Relaxed structures from a DFT study of a Ga vacancy near the interface of pseudomorphic Al0.5Ga0.5N on GaN(0001)

They can include metastable forms and reference structures, such as a clean host or a free molecule. Learned potentials proposed many of the starting structures, and made any amorphous part.

A periodic cell (Al40Ga119N160, charge +2, net moment 1 μB), relaxed in r2SCAN:
319
Lattice="12.7344 0 0 0 11.0283 0 0 0 25.6158" pbc="T T T"
N 0.001 1.839 0.732
N 3.181 1.836 0.688
N 6.368 1.839 0.732
N 9.548 1.837 0.686
N 1.589 4.593 0.687
N 4.776 4.595 0.733
N 7.957 4.594 0.686
N 11.143 4.596 0.731
N 3.184 7.353 0.727
N 6.365 7.351 0.688
N 9.552 7.353 0.732
N 12.732 7.351 0.687
N 1.592 10.11 0.734
N 4.773 10.108 0.688
N 7.96 10.11 0.733
N 11.139 10.108 0.688
Ga 4.77 0.916 1.343
Ga 11.136 0.916 1.342
Ga 3.178 3.672 1.343
Ga 9.545 3.672 1.341
Ga 1.586 6.43 1.341
Ga 7.954 6.429 1.342
Ga 6.363 9.187 1.343
Ga 12.728 9.187 1.343
Ga 1.597 0.923 1.355
Ga 7.965 0.922 1.354
Ga 0.004 3.679 1.354
Ga 6.374 3.678 1.355
Ga 4.78 6.436 1.353
Ga 11.147 6.435 1.354
Ga 3.189 9.192 1.353
Ga 9.556 9.193 1.355
N 1.591 0.92 3.308
N 4.771 0.918 3.301
N 7.958 0.92 3.307
N 11.138 0.918 3.3
N -0.001 3.677 3.307
N 3.179 3.675 3.3
N 6.367 3.677 3.307
N 9.546 3.675 3.299
N 1.588 6.432 3.299
N 4.774 6.435 3.306
N 7.954 6.432 3.3
N 11.142 6.434 3.307
N 3.183 9.191 3.306
N 6.363 9.189 3.3
N 9.55 9.191 3.308
N 12.73 9.189 3.3
Ga 3.18 1.839 3.942
Ga 6.362 1.838 3.938
Ga 9.547 1.839 3.941
Ga 12.729 1.838 3.938
Ga 1.588 4.596 3.941
Ga 4.77 4.595 3.938
Ga 7.956 4.596 3.941
Ga 11.137 4.595 3.937
Ga 3.178 7.352 3.938
Ga 6.364 7.353 3.941
Ga 9.546 7.352 3.938
Ga 12.731 7.353 3.941
Ga 1.587 10.109 3.938
Ga 4.772 10.11 3.941
Ga 7.954 10.109 3.938
Ga 11.139 10.11 3.941
N 3.183 1.838 5.894
N 6.366 1.838 5.892
N 9.55 1.838 5.893
N 12.733 1.838 5.892
N 1.591 4.595 5.894
N 4.774 4.595 5.892
N 7.958 4.595 5.894
N 11.141 4.595 5.891
N -0.001 7.352 5.894
N 3.182 7.352 5.892
N 6.366 7.352 5.894
N 9.549 7.352 5.891
N 1.59 10.108 5.892
N 4.774 10.109 5.894
N 7.957 10.109 5.892
N 11.142 10.109 5.894
Ga 1.592 0.918 6.531
Ga 4.777 0.918 6.531
Ga 7.96 0.918 6.531
Ga 11.144 0.919 6.531
Ga 0 3.676 6.531
Ga 3.185 3.676 6.531
Ga 6.367 3.675 6.531
Ga 9.552 3.676 6.531
Ga 1.593 6.433 6.532
Ga 4.776 6.432 6.532
Ga 7.96 6.433 6.531
Ga 11.143 6.432 6.531
Ga 0.001 9.19 6.532
Ga 3.184 9.189 6.532
Ga 6.368 9.19 6.532
Ga 9.551 9.19 6.53
N 1.589 0.918 8.484
N 4.774 0.919 8.482
N 7.957 0.919 8.483
N 11.14 0.919 8.481
N 3.182 3.677 8.482
N 6.364 3.676 8.484
N 9.549 3.676 8.481
N 12.732 3.676 8.484
N 1.59 6.433 8.483
N 4.773 6.433 8.485
N 7.957 6.433 8.482
N 11.14 6.433 8.484
N 3.181 9.19 8.485
N 6.365 9.19 8.483
N 9.548 9.19 8.483
N 12.732 9.19 8.482
Ga 3.181 1.839 9.118
Ga 6.363 1.837 9.121
Ga 9.548 1.839 9.12
Ga 12.729 1.838 9.122
Ga 1.589 4.596 9.12
Ga 4.771 4.595 9.123
Ga 7.957 4.596 9.119
Ga 11.137 4.595 9.122
Ga 3.179 7.352 9.123
Ga 6.365 7.353 9.12
Ga 9.546 7.352 9.121
Ga 12.732 7.353 9.12
Ga 1.587 10.109 9.123
Ga 4.773 10.11 9.12
Ga 7.955 10.109 9.121
Ga 11.139 10.111 9.119
N 3.184 1.839 11.068
N 6.364 1.836 11.075
N 9.551 1.84 11.07
N 12.729 1.837 11.075
N 1.591 4.597 11.072
N 4.771 4.594 11.078
N 7.96 4.596 11.069
N 11.138 4.594 11.075
N 0 7.353 11.072
N 3.179 7.351 11.079
N 6.367 7.353 11.072
N 9.547 7.352 11.075
N 1.588 10.108 11.078
N 4.775 10.111 11.072
N 7.956 10.109 11.074
N 11.142 10.111 11.069
Ga 1.591 0.922 11.702
Ga 4.772 0.92 11.713
Ga 7.96 0.92 11.705
Ga 11.139 0.918 11.716
Ga 3.18 3.673 11.712
Ga 6.37 3.676 11.703
Ga 9.548 3.675 11.716
Ga 12.733 3.676 11.704
Ga 1.588 6.432 11.715
Ga 4.776 6.434 11.705
Ga 7.958 6.431 11.713
Ga 11.141 6.433 11.704
Ga 3.184 9.191 11.705
Ga 6.366 9.19 11.711
Ga 9.551 9.191 11.705
Ga 12.729 9.19 11.712
N 1.621 0.94 13.654
N 4.744 0.903 13.677
N 7.99 0.938 13.657
N 11.109 0.902 13.68
N 0.028 3.694 13.655
N 3.15 3.655 13.676
N 6.4 3.694 13.654
N 9.518 3.659 13.681
N 1.561 6.416 13.686
N 7.929 6.415 13.677
N 4.805 6.452 13.663
N 11.172 6.451 13.655
N 3.213 9.208 13.663
N 6.338 9.174 13.674
N 9.581 9.209 13.656
N 12.698 9.173 13.675
Al 6.373 7.356 14.249
Al 4.781 10.113 14.249
Al 3.182 1.836 14.259
Ga 6.369 1.839 14.271
Al 9.55 1.84 14.261
Ga 12.732 1.839 14.271
Al 1.59 4.59 14.254
Ga 4.776 4.587 14.26
Al 7.959 4.596 14.26
Ga 11.141 4.596 14.273
Ga 3.183 7.353 14.263
Ga 9.551 7.354 14.27
Al 12.728 7.355 14.253
Ga 1.583 10.114 14.26
Ga 7.96 10.112 14.272
Al 11.139 10.111 14.26
N 1.56 4.57 16.15
N 6.34 7.339 16.144
N 12.697 7.338 16.149
N 4.75 10.093 16.144
N 3.15 1.814 16.159
N 9.517 1.821 16.158
N 0.027 1.855 16.232
N 6.397 1.856 16.231
N 4.801 4.603 16.218
N 7.924 4.579 16.158
N 11.172 4.614 16.234
N 9.58 7.372 16.231
N 1.611 10.128 16.218
N 7.988 10.128 16.233
N 11.107 10.092 16.157
N 3.212 7.369 16.259
Al 4.787 6.428 16.744
Al 3.185 9.204 16.744
Al 1.592 0.92 16.79
Ga 4.771 0.915 16.794
Al 7.964 0.923 16.793
Ga 11.131 0.916 16.797
Al 0.001 3.677 16.791
Ga 3.174 3.667 16.792
Al 6.371 3.678 16.79
Ga 9.541 3.673 16.8
Ga 1.581 6.427 16.767
Ga 7.953 6.431 16.793
Al 11.144 6.436 16.79
Ga 6.361 9.187 16.793
Al 9.553 9.194 16.793
Ga 12.721 9.187 16.792
N 5.023 6.327 18.621
N 3.216 9.46 18.621
N 1.618 0.943 18.692
N 7.996 0.941 18.692
N 0.022 3.682 18.691
N 6.405 3.692 18.69
N 1.332 6.283 18.69
N 11.162 6.452 18.69
N 9.584 9.212 18.692
N 4.753 0.91 18.761
N 11.103 0.901 18.761
N 3.15 3.643 18.762
N 9.516 3.659 18.763
N 7.937 6.416 18.76
N 6.342 9.176 18.763
N 12.69 9.178 18.762
Al 3.18 1.821 19.334
Ga 6.388 1.843 19.336
Al 9.545 1.84 19.332
Ga 12.725 1.833 19.337
Al 7.956 4.594 19.332
Ga 11.142 4.598 19.334
Ga 9.555 7.365 19.337
Ga 7.978 10.123 19.335
Al 11.125 10.115 19.334
Al 1.583 4.523 19.354
Ga 4.773 4.551 19.355
Al 6.413 7.38 19.357
Al 12.671 7.382 19.355
Ga 1.551 10.126 19.355
Al 4.825 10.136 19.357
N 3.147 1.814 21.227
N 9.513 1.818 21.226
N 1.555 4.562 21.233
N 7.922 4.576 21.226
N 6.337 7.337 21.234
N 12.688 7.338 21.234
N 4.747 10.092 21.234
N 11.104 10.089 21.227
N 0.025 1.855 21.297
N 6.4 1.854 21.297
N 4.807 4.601 21.302
N 11.172 4.615 21.297
N 9.58 7.372 21.297
N 1.612 10.133 21.302
N 7.989 10.127 21.298
N 3.207 7.366 21.522
Al 1.589 0.931 21.873
Ga 4.769 0.925 21.874
Al 7.966 0.921 21.871
Ga 11.127 0.914 21.87
Ga 3.174 3.663 21.881
Al 6.38 3.671 21.873
Ga 9.54 3.669 21.867
Al 12.727 3.672 21.874
Ga 1.541 6.404 21.868
Al 4.823 6.407 21.878
Ga 7.96 6.423 21.874
Al 11.136 6.433 21.874
Al 3.185 9.245 21.879
Ga 6.364 9.188 21.883
Al 9.553 9.194 21.872
Ga 12.716 9.191 21.882
N 1.625 0.94 23.766
N 4.741 0.9 23.829
N 7.994 0.94 23.765
N 11.106 0.899 23.828
N 0.032 3.695 23.765
N 3.148 3.654 23.833
N 6.403 3.696 23.765
N 9.514 3.656 23.826
N 1.549 6.409 23.83
N 4.816 6.449 23.77
N 7.924 6.413 23.829
N 11.175 6.454 23.766
N 3.217 9.218 23.771
N 6.333 9.171 23.834
N 9.585 9.211 23.765
N 12.696 9.171 23.833
Ga 0 1.84 24.396
Al 3.179 1.833 24.407
Ga 6.374 1.84 24.397
Al 9.546 1.837 24.402
Al 1.585 4.587 24.406
Ga 4.78 4.589 24.401
Al 7.956 4.593 24.404
Ga 11.144 4.597 24.395
Ga 3.186 7.354 24.392
Al 6.369 7.353 24.408
Ga 9.554 7.356 24.397
Al 12.723 7.352 24.407
Ga 1.588 10.116 24.401
Al 4.777 10.111 24.408
Ga 7.966 10.114 24.398
Al 11.135 10.109 24.406

A periodic cell (Al40Ga119N160, charge -1, net moment 2 μB), relaxed in r2SCAN:
319
Lattice="12.7344 0 0 0 11.0283 0 0 0 25.6158" pbc="T T T"
N 0 1.839 0.729
N 3.18 1.837 0.683
N 6.368 1.84 0.731
N 9.547 1.839 0.685
N 1.588 4.594 0.678
N 4.776 4.596 0.728
N 7.956 4.595 0.685
N 11.142 4.597 0.729
N 3.184 7.354 0.712
N 6.365 7.353 0.684
N 9.551 7.354 0.731
N 12.731 7.351 0.677
N 1.592 10.111 0.725
N 4.773 10.11 0.681
N 7.96 10.112 0.732
N 11.139 10.109 0.684
Ga 1.595 0.921 1.345
Ga 4.768 0.917 1.334
Ga 7.963 0.924 1.349
Ga 11.136 0.917 1.335
Ga 0.004 3.68 1.344
Ga 3.175 3.674 1.332
Ga 6.371 3.68 1.348
Ga 9.544 3.674 1.336
Ga 1.587 6.432 1.325
Ga 4.776 6.439 1.341
Ga 7.953 6.431 1.336
Ga 11.148 6.437 1.345
Ga 3.187 9.191 1.339
Ga 6.36 9.189 1.335
Ga 9.555 9.194 1.349
Ga 12.729 9.187 1.331
N 1.592 0.92 3.303
N 4.772 0.918 3.296
N 7.959 0.921 3.306
N 11.139 0.918 3.297
N 0 3.678 3.302
N 3.18 3.675 3.294
N 6.367 3.678 3.305
N 9.547 3.675 3.298
N 1.589 6.433 3.29
N 4.775 6.435 3.3
N 7.955 6.432 3.297
N 11.143 6.435 3.303
N 3.184 9.191 3.299
N 6.364 9.19 3.296
N 9.551 9.192 3.306
N 12.731 9.189 3.294
Ga 3.183 1.839 3.933
Ga 6.364 1.838 3.931
Ga 9.551 1.839 3.936
Ga 12.732 1.838 3.93
Ga 1.591 4.597 3.931
Ga 4.772 4.596 3.929
Ga 7.958 4.596 3.936
Ga 11.141 4.595 3.93
Ga 0.001 7.353 3.931
Ga 3.181 7.352 3.927
Ga 6.365 7.353 3.933
Ga 9.549 7.352 3.931
Ga 1.59 10.108 3.928
Ga 4.774 10.11 3.932
Ga 7.957 10.109 3.932
Ga 11.143 10.11 3.934
N 3.182 1.838 5.89
N 6.365 1.838 5.89
N 9.55 1.838 5.892
N 12.733 1.838 5.888
N 1.59 4.595 5.889
N 4.773 4.595 5.888
N 7.958 4.595 5.892
N 11.141 4.595 5.889
N -0.001 7.352 5.889
N 3.182 7.352 5.886
N 6.366 7.352 5.89
N 9.549 7.352 5.889
N 1.59 10.108 5.887
N 4.774 10.109 5.89
N 7.957 10.109 5.89
N 11.142 10.109 5.891
Ga 1.59 0.918 6.524
Ga 4.774 0.919 6.525
Ga 7.957 0.919 6.526
Ga 11.142 0.919 6.526
Ga 3.182 3.676 6.524
Ga 6.364 3.676 6.526
Ga 9.55 3.676 6.526
Ga 12.733 3.676 6.525
Ga 1.591 6.433 6.524
Ga 4.773 6.433 6.524
Ga 7.957 6.433 6.526
Ga 11.141 6.433 6.525
Ga -0.001 9.19 6.524
Ga 3.181 9.189 6.524
Ga 6.365 9.19 6.525
Ga 9.549 9.19 6.525
N 1.589 0.918 8.48
N 4.774 0.918 8.479
N 7.957 0.918 8.482
N 11.141 0.918 8.48
N 3.182 3.675 8.479
N 6.365 3.675 8.482
N 9.549 3.676 8.48
N 12.732 3.675 8.481
N 1.59 6.432 8.478
N 4.773 6.432 8.481
N 7.957 6.433 8.48
N 11.14 6.432 8.481
N 3.181 9.189 8.48
N 6.365 9.19 8.479
N 9.549 9.189 8.482
N 12.733 9.189 8.478
Ga 3.183 1.838 9.117
Ga 6.364 1.837 9.12
Ga 9.55 1.838 9.119
Ga 12.732 1.837 9.121
Ga 1.591 4.595 9.117
Ga 4.772 4.594 9.121
Ga 7.958 4.595 9.118
Ga 11.14 4.594 9.121
Ga 0 7.352 9.117
Ga 3.18 7.351 9.119
Ga 6.366 7.352 9.118
Ga 9.548 7.351 9.12
Ga 1.589 10.107 9.12
Ga 4.774 10.109 9.117
Ga 7.956 10.108 9.12
Ga 11.142 10.109 9.118
N 3.184 1.837 11.067
N 6.363 1.835 11.075
N 9.552 1.839 11.071
N 12.73 1.835 11.075
N 1.592 4.595 11.068
N 4.771 4.593 11.075
N 7.96 4.595 11.07
N 11.138 4.593 11.075
N 3.179 7.349 11.072
N 9.547 7.35 11.075
N 0.001 7.352 11.067
N 6.367 7.352 11.069
N 1.588 10.106 11.073
N 4.775 10.109 11.068
N 7.956 10.108 11.074
N 11.143 10.11 11.069
Ga 1.592 0.917 11.71
Ga 4.771 0.916 11.72
Ga 7.959 0.919 11.71
Ga 11.14 0.917 11.721
Ga 0 3.676 11.711
Ga 3.178 3.672 11.72
Ga 6.367 3.676 11.709
Ga 9.548 3.675 11.722
Ga 1.588 6.431 11.722
Ga 4.772 6.434 11.711
Ga 7.956 6.431 11.719
Ga 11.144 6.433 11.71
Ga 3.182 9.188 11.71
Ga 6.363 9.189 11.717
Ga 9.551 9.19 11.709
Ga 12.731 9.187 11.72
N 1.623 0.934 13.656
N 4.743 0.899 13.679
N 7.99 0.938 13.659
N 11.11 0.9 13.682
N 0.03 3.693 13.657
N 3.149 3.653 13.678
N 6.398 3.693 13.657
N 9.518 3.658 13.684
N 1.559 6.413 13.677
N 7.927 6.414 13.679
N 11.173 6.45 13.657
N 4.803 6.451 13.658
N 3.214 9.205 13.654
N 6.337 9.173 13.675
N 9.581 9.208 13.657
N 12.701 9.17 13.677
Ga 0.003 1.837 14.287
Al 3.181 1.834 14.274
Ga 6.365 1.837 14.285
Al 9.551 1.838 14.271
Al 1.591 4.596 14.277
Ga 4.771 4.593 14.278
Al 7.957 4.596 14.271
Ga 11.146 4.596 14.287
Al 0.002 7.35 14.277
Ga 3.175 7.353 14.298
Al 6.365 7.354 14.263
Ga 9.553 7.352 14.284
Ga 1.593 10.105 14.29
Al 4.772 10.105 14.27
Ga 7.959 10.109 14.283
Al 11.144 10.107 14.271
N 0.029 1.85 16.236
N 3.15 1.809 16.165
N 9.517 1.822 16.162
N 6.396 1.857 16.237
N 1.559 4.566 16.156
N 4.798 4.607 16.226
N 7.922 4.58 16.164
N 11.172 4.613 16.241
N 6.335 7.339 16.15
N 12.699 7.335 16.156
N 3.208 7.367 16.243
N 9.578 7.371 16.236
N 1.618 10.119 16.231
N 4.749 10.087 16.152
N 7.99 10.13 16.237
N 11.107 10.09 16.161
Al 1.596 0.907 16.817
Ga 4.765 0.903 16.821
Al 7.963 0.925 16.805
Ga 11.136 0.912 16.812
Al 0.01 3.677 16.815
Ga 3.165 3.667 16.811
Al 6.364 3.683 16.806
Ga 9.542 3.676 16.813
Al 4.764 6.442 16.783
Ga 7.945 6.436 16.811
Al 11.155 6.441 16.813
Ga 6.354 9.188 16.811
Al 9.556 9.194 16.805
Ga 12.731 9.177 16.816
Ga 1.59 6.429 16.891
Al 3.192 9.182 16.856
N 5.003 6.346 18.641
N 1.61 0.941 18.706
N 7.997 0.948 18.698
N 0.008 3.654 18.705
N 6.402 3.701 18.7
N 11.141 6.459 18.703
N 9.582 9.216 18.699
N 3.242 9.374 18.674
N 4.767 0.928 18.777
N 11.097 0.891 18.77
N 3.141 3.641 18.769
N 9.51 3.662 18.771
N 1.402 6.309 18.751
N 7.929 6.426 18.77
N 6.348 9.189 18.771
N 12.693 9.169 18.771
Al 3.172 1.821 19.332
Al 9.547 1.84 19.335
Ga 12.733 1.825 19.338
Ga 6.38 1.852 19.338
Al 1.566 4.594 19.328
Ga 4.75 4.578 19.347
Al 7.948 4.604 19.335
Ga 11.156 4.606 19.329
Al 0.01 7.333 19.328
Ga 9.556 7.364 19.339
Ga 1.625 10.074 19.329
Al 4.765 10.114 19.338
Ga 7.971 10.125 19.337
Al 11.142 10.101 19.335
Al 6.384 7.387 19.355
N 3.147 1.814 21.233
N 9.514 1.821 21.232
N 1.548 4.553 21.235
N 7.921 4.581 21.232
N 6.34 7.342 21.239
N 12.681 7.336 21.234
N 4.755 10.105 21.24
N 11.102 10.089 21.233
N 0.021 1.851 21.308
N 6.405 1.862 21.305
N 4.805 4.602 21.304
N 11.169 4.615 21.301
N 9.576 7.376 21.306
N 1.611 10.134 21.305
N 7.993 10.133 21.304
N 3.215 7.368 21.501
Ga 1.562 6.415 21.811
Al 3.187 9.225 21.836
Al 1.589 0.92 21.862
Ga 4.769 0.923 21.864
Al 7.965 0.925 21.869
Ga 11.131 0.911 21.866
Ga 3.165 3.667 21.864
Al 6.374 3.678 21.868
Ga 9.541 3.675 21.861
Al 12.731 3.673 21.864
Al 4.805 6.419 21.856
Ga 7.955 6.432 21.869
Al 11.142 6.438 21.864
Ga 6.358 9.196 21.871
Al 9.554 9.196 21.869
Ga 12.726 9.184 21.859
N 1.625 0.943 23.764
N 4.742 0.905 23.83
N 7.995 0.941 23.767
N 11.104 0.899 23.831
N 0.029 3.695 23.765
N 3.148 3.656 23.829
N 6.404 3.698 23.766
N 9.513 3.657 23.827
N 1.549 6.409 23.813
N 4.821 6.449 23.764
N 7.925 6.415 23.831
N 11.173 6.454 23.765
N 3.22 9.223 23.757
N 6.335 9.173 23.833
N 9.585 9.213 23.768
N 12.696 9.172 23.828
Ga 0.002 1.841 24.387
Al 3.179 1.837 24.397
Ga 6.372 1.843 24.391
Al 9.547 1.838 24.399
Al 1.585 4.596 24.388
Ga 4.777 4.595 24.388
Al 7.955 4.595 24.399
Ga 11.145 4.599 24.387
Ga 3.183 7.356 24.359
Al 6.366 7.353 24.399
Ga 9.556 7.356 24.391
Al 12.731 7.35 24.387
Ga 1.594 10.113 24.381
Al 4.772 10.112 24.394
Ga 7.965 10.114 24.392
Al 11.139 10.108 24.398

A periodic cell (Al40Ga119N160, net moment 3 μB), relaxed in r2SCAN:
319
Lattice="12.7344 0 0 0 11.0283 0 0 0 25.6158" pbc="T T T"
N 0.001 1.839 0.731
N 3.181 1.837 0.686
N 6.369 1.839 0.732
N 9.548 1.838 0.686
N 1.589 4.594 0.683
N 4.777 4.596 0.73
N 7.957 4.594 0.686
N 11.143 4.596 0.731
N 3.185 7.353 0.718
N 6.365 7.351 0.685
N 9.552 7.354 0.732
N 12.732 7.351 0.683
N 1.592 10.111 0.73
N 4.773 10.109 0.685
N 7.961 10.111 0.733
N 11.14 10.109 0.687
Ga 4.769 0.916 1.341
Ga 11.136 0.916 1.342
Ga 3.177 3.673 1.34
Ga 9.545 3.673 1.342
Ga 1.588 6.431 1.335
Ga 4.778 6.437 1.348
Ga 7.953 6.43 1.341
Ga 3.188 9.191 1.348
Ga 6.361 9.187 1.341
Ga 12.728 9.187 1.34
Ga 1.596 0.922 1.354
Ga 7.964 0.923 1.355
Ga 0.005 3.68 1.353
Ga 6.372 3.68 1.354
Ga 11.148 6.436 1.353
Ga 9.555 9.193 1.355
N 1.592 0.92 3.307
N 4.772 0.918 3.3
N 7.96 0.92 3.308
N 11.139 0.918 3.3
N 0.001 3.677 3.307
N 3.18 3.675 3.298
N 6.368 3.677 3.307
N 9.548 3.675 3.3
N 1.589 6.432 3.296
N 4.775 6.434 3.304
N 7.956 6.432 3.3
N 11.143 6.434 3.307
N 3.184 9.19 3.304
N 6.364 9.189 3.299
N 9.551 9.191 3.308
N 12.731 9.189 3.299
Ga 3.183 1.839 3.938
Ga 6.365 1.838 3.935
Ga 9.55 1.839 3.939
Ga 12.732 1.838 3.935
Ga 1.592 4.596 3.937
Ga 4.773 4.595 3.933
Ga 7.959 4.596 3.939
Ga 11.141 4.595 3.935
Ga 0.001 7.352 3.937
Ga 3.182 7.351 3.933
Ga 6.366 7.352 3.937
Ga 9.549 7.351 3.935
Ga 1.59 10.108 3.933
Ga 4.774 10.109 3.937
Ga 7.957 10.109 3.935
Ga 11.143 10.11 3.939
N 3.182 1.838 5.894
N 6.365 1.838 5.892
N 9.55 1.838 5.895
N 12.732 1.838 5.892
N 1.591 4.595 5.893
N 4.773 4.595 5.891
N 7.958 4.595 5.894
N 11.141 4.594 5.892
N -0.001 7.352 5.893
N 3.182 7.351 5.891
N 6.366 7.352 5.894
N 9.549 7.351 5.893
N 1.59 10.108 5.891
N 4.774 10.109 5.893
N 7.957 10.109 5.893
N 11.142 10.109 5.894
Ga 1.59 0.918 6.526
Ga 4.774 0.919 6.526
Ga 7.957 0.918 6.527
Ga 11.141 0.919 6.527
Ga 3.182 3.676 6.526
Ga 6.365 3.676 6.527
Ga 9.549 3.676 6.527
Ga 12.732 3.676 6.527
Ga 1.591 6.433 6.526
Ga 4.773 6.433 6.526
Ga 7.957 6.433 6.527
Ga 11.141 6.432 6.527
Ga -0.001 9.19 6.527
Ga 3.181 9.189 6.526
Ga 6.365 9.19 6.527
Ga 9.549 9.19 6.527
N 1.589 0.918 8.484
N 4.774 0.918 8.482
N 7.957 0.918 8.485
N 11.14 0.919 8.483
N 3.182 3.676 8.482
N 6.365 3.675 8.485
N 9.549 3.675 8.483
N 12.732 3.675 8.485
N 1.59 6.432 8.482
N 4.773 6.432 8.484
N 7.957 6.433 8.482
N 11.14 6.432 8.485
N 3.181 9.189 8.484
N 6.365 9.19 8.482
N 9.548 9.189 8.484
N 12.732 9.19 8.482
Ga 3.182 1.838 9.115
Ga 6.364 1.837 9.118
Ga 9.55 1.838 9.117
Ga 12.731 1.837 9.118
Ga 1.591 4.595 9.116
Ga 4.772 4.594 9.118
Ga 7.958 4.595 9.116
Ga 11.139 4.594 9.118
Ga 3.18 7.351 9.118
Ga 6.366 7.352 9.116
Ga 9.547 7.351 9.118
Ga 12.733 7.352 9.115
Ga 1.589 10.108 9.118
Ga 4.774 10.109 9.115
Ga 7.956 10.108 9.118
Ga 11.141 10.109 9.116
N 3.183 1.837 11.069
N 6.362 1.836 11.076
N 9.55 1.839 11.072
N 12.729 1.835 11.076
N 1.591 4.595 11.071
N 4.771 4.592 11.077
N 7.959 4.595 11.071
N 11.137 4.593 11.077
N 3.179 7.35 11.076
N -0.001 7.352 11.071
N 6.367 7.352 11.071
N 9.546 7.35 11.076
N 1.587 10.107 11.076
N 4.775 10.11 11.07
N 7.955 10.108 11.076
N 11.141 10.11 11.07
Ga 1.591 0.919 11.703
Ga 4.771 0.917 11.714
Ga 7.958 0.919 11.705
Ga 11.138 0.917 11.715
Ga 3.179 3.672 11.713
Ga 6.367 3.676 11.704
Ga 9.546 3.674 11.716
Ga 12.732 3.676 11.704
Ga 1.587 6.431 11.713
Ga 4.774 6.433 11.703
Ga 7.955 6.431 11.714
Ga 11.141 6.433 11.704
Ga 3.182 9.19 11.703
Ga 6.364 9.189 11.712
Ga 9.549 9.19 11.704
Ga 12.729 9.188 11.712
N 1.621 0.937 13.656
N 4.742 0.9 13.68
N 7.989 0.937 13.658
N 11.108 0.901 13.682
N 0.028 3.693 13.657
N 3.15 3.654 13.678
N 6.397 3.693 13.657
N 9.517 3.658 13.683
N 1.558 6.413 13.68
N 7.926 6.414 13.68
N 4.804 6.45 13.657
N 11.17 6.45 13.656
N 3.213 9.207 13.657
N 6.335 9.172 13.677
N 9.579 9.208 13.657
N 12.699 9.172 13.677
Ga -0.001 1.838 14.276
Al 3.182 1.835 14.264
Ga 6.366 1.838 14.276
Al 9.549 1.839 14.264
Al 1.59 4.591 14.26
Ga 4.773 4.592 14.271
Al 7.956 4.596 14.265
Ga 11.142 4.596 14.277
Ga 3.181 7.351 14.271
Al 6.366 7.353 14.258
Ga 9.549 7.353 14.276
Al 12.73 7.353 14.259
Ga 1.588 10.109 14.27
Al 4.776 10.108 14.258
Ga 7.958 10.11 14.276
Al 11.14 10.109 14.262
N 3.149 1.812 16.161
N 9.516 1.821 16.16
N 0.028 1.853 16.234
N 6.394 1.855 16.235
N 1.56 4.57 16.151
N 4.798 4.607 16.225
N 7.922 4.578 16.161
N 11.172 4.613 16.236
N 6.332 7.337 16.151
N 12.697 7.336 16.151
N 3.207 7.366 16.239
N 9.577 7.37 16.234
N 1.614 10.123 16.224
N 4.745 10.087 16.15
N 7.987 10.128 16.235
N 11.106 10.091 16.158
Al 1.594 0.915 16.801
Ga 4.767 0.908 16.806
Al 7.962 0.923 16.799
Ga 11.132 0.915 16.803
Al 0.005 3.678 16.799
Ga 3.173 3.667 16.802
Al 6.366 3.681 16.801
Ga 9.54 3.674 16.806
Ga 1.588 6.43 16.797
Al 4.771 6.436 16.788
Ga 7.945 6.432 16.806
Al 11.146 6.438 16.799
Al 3.185 9.185 16.786
Ga 6.357 9.185 16.804
Al 9.553 9.194 16.799
Ga 12.723 9.184 16.8
N 4.976 6.357 18.647
N 3.219 9.404 18.646
N 1.617 0.939 18.697
N 7.997 0.942 18.694
N 0.025 3.68 18.695
N 6.404 3.691 18.696
N 1.361 6.298 18.703
N 11.161 6.456 18.695
N 9.584 9.213 18.694
N 4.755 0.906 18.767
N 11.103 0.9 18.764
N 3.151 3.641 18.764
N 9.516 3.661 18.766
N 7.935 6.42 18.767
N 6.346 9.178 18.766
N 12.69 9.178 18.764
Al 3.18 1.82 19.335
Ga 6.382 1.845 19.338
Al 9.544 1.84 19.335
Ga 12.732 1.833 19.339
Al 7.951 4.598 19.334
Ga 11.148 4.601 19.335
Ga 9.553 7.363 19.339
Ga 7.973 10.12 19.338
Al 11.13 10.112 19.336
Al 1.59 4.549 19.35
Ga 4.767 4.583 19.351
Al 6.38 7.372 19.354
Al 12.697 7.373 19.351
Ga 1.577 10.105 19.352
Al 4.801 10.114 19.355
N 3.147 1.814 21.229
N 9.515 1.819 21.228
N 1.555 4.561 21.233
N 7.923 4.577 21.228
N 6.342 7.337 21.237
N 12.688 7.338 21.233
N 4.75 10.095 21.237
N 11.105 10.09 21.229
N 0.026 1.855 21.3
N 6.402 1.856 21.3
N 4.808 4.601 21.303
N 11.173 4.615 21.298
N 9.582 7.373 21.301
N 1.613 10.134 21.303
N 7.992 10.129 21.3
N 3.212 7.369 21.468
Ga 1.57 6.42 21.842
Al 1.592 0.926 21.872
Ga 4.769 0.92 21.872
Al 7.965 0.922 21.872
Ga 11.13 0.914 21.87
Ga 3.175 3.666 21.875
Al 6.376 3.675 21.871
Ga 9.541 3.672 21.867
Al 12.733 3.676 21.872
Al 4.799 6.423 21.854
Ga 7.955 6.428 21.873
Al 11.142 6.436 21.872
Al 3.186 9.216 21.855
Ga 6.362 9.187 21.879
Al 9.555 9.195 21.872
Ga 12.722 9.188 21.877
N 1.626 0.942 23.765
N 4.742 0.902 23.829
N 7.996 0.94 23.766
N 11.107 0.899 23.829
N 0.033 3.696 23.765
N 3.149 3.655 23.83
N 6.405 3.696 23.765
N 9.516 3.656 23.826
N 1.55 6.409 23.82
N 4.819 6.449 23.761
N 7.927 6.413 23.83
N 11.176 6.454 23.765
N 3.219 9.221 23.762
N 6.335 9.172 23.833
N 9.586 9.212 23.766
N 12.697 9.172 23.831
Ga 0.003 1.841 24.397
Al 3.18 1.836 24.405
Ga 6.373 1.841 24.397
Al 9.547 1.837 24.404
Al 1.587 4.593 24.4
Ga 4.781 4.596 24.395
Al 7.957 4.593 24.404
Ga 11.146 4.598 24.396
Al 12.73 7.35 24.401
Ga 3.188 7.355 24.374
Al 6.366 7.351 24.403
Ga 9.556 7.356 24.398
Ga 1.595 10.114 24.395
Al 4.774 10.11 24.403
Ga 7.965 10.114 24.398
Al 11.138 10.108 24.406
